Relaxed point defects in La2IrSi3 (Fddd)

Each is one defect in a periodic cell, named by the atoms that it adds and removes. Nearby atoms may have rearranged, and its site needn't be the most stable one. Unless it was free, the lattice is the bulk crystal's, which may come from another functional.

One La vacancy (Ir12La23Si36), relaxed in r2SCAN+rVV10:
71
Lattice="0 -7.1759 8.7425 -12.3991 7.1759 0 -24.7983 14.3519 -17.485" pbc="T T T"
La -30.998 17.94 -15.323
Si -24.781 12.012 -13.157
Si -20.654 11.948 -13.097
Si -26.839 13.192 -13.109
Si -31.001 15.537 -13.121
Ir -26.908 15.571 -13.077
Si -33.08 16.736 -13.142
La -33.065 14.346 -10.952
La -26.858 10.772 -10.914
La -22.728 10.788 -10.935
La -18.599 10.764 -10.907
La -28.919 14.371 -10.948
La -24.798 14.352 -10.927
Si -22.736 8.365 -8.784
Si -18.619 8.375 -8.752
Si -24.797 9.557 -8.787
Si -26.85 13.15 -8.756
Ir -28.923 9.57 -8.748
Ir -20.682 9.558 -8.729
Ir -24.798 11.942 -8.732
Si -20.664 11.944 -8.733
Si -28.931 11.954 -8.732
Si -22.748 13.15 -8.694
Si -31.013 13.154 -8.711
La -26.856 10.722 -6.569
La -22.745 10.729 -6.588
La -20.706 7.162 -6.548
La -16.529 7.181 -6.528
La -12.399 7.176 -6.523
La -18.599 10.764 -6.546
Si -12.415 4.749 -4.354
Si -16.516 4.791 -4.4
Si -8.259 4.769 -4.399
Si -18.596 5.991 -4.378
Ir -14.457 5.987 -4.4
Si -10.338 5.971 -4.37
Si -22.758 8.336 -4.366
Ir -18.598 8.377 -4.372
Si -24.816 9.516 -4.414
Si -28.943 9.579 -4.354
Ir -22.689 5.956 -4.335
Si -20.676 9.543 -4.346
La -14.47 3.564 -2.192
La -10.339 3.58 -2.171
La -6.2 3.588 -2.179
La -20.678 7.157 -2.205
La -16.532 7.182 -2.209
La -12.399 7.176 -2.245
Si -2.069 1.196 -0.079
Si -14.449 1.202 0.048
Si -10.347 1.201 -0.013
Si -6.184 1.198 0.032
Si -16.534 2.408 0.009
Ir -12.399 2.41 0.011
Si -8.266 2.398 0.011
Ir -16.515 4.794 0.014
Si -12.4 4.795 -0.044
Ir -8.274 4.782 -0.005
Si -18.579 5.977 -0.01
Si -14.461 5.987 -0.042
La -8.269 -0.005 2.215
La -4.092 0.014 2.194
La -14.452 3.623 2.154
La -10.342 3.63 2.173
Ir -10.342 1.189 4.343
Si -16.54 2.407 4.343
Si -4.122 -2.367 4.396
Ir -6.2 -1.201 4.371
Si -14.46 1.205 4.373
Si -12.383 2.427 4.389
Si -10.33 -1.196 8.663
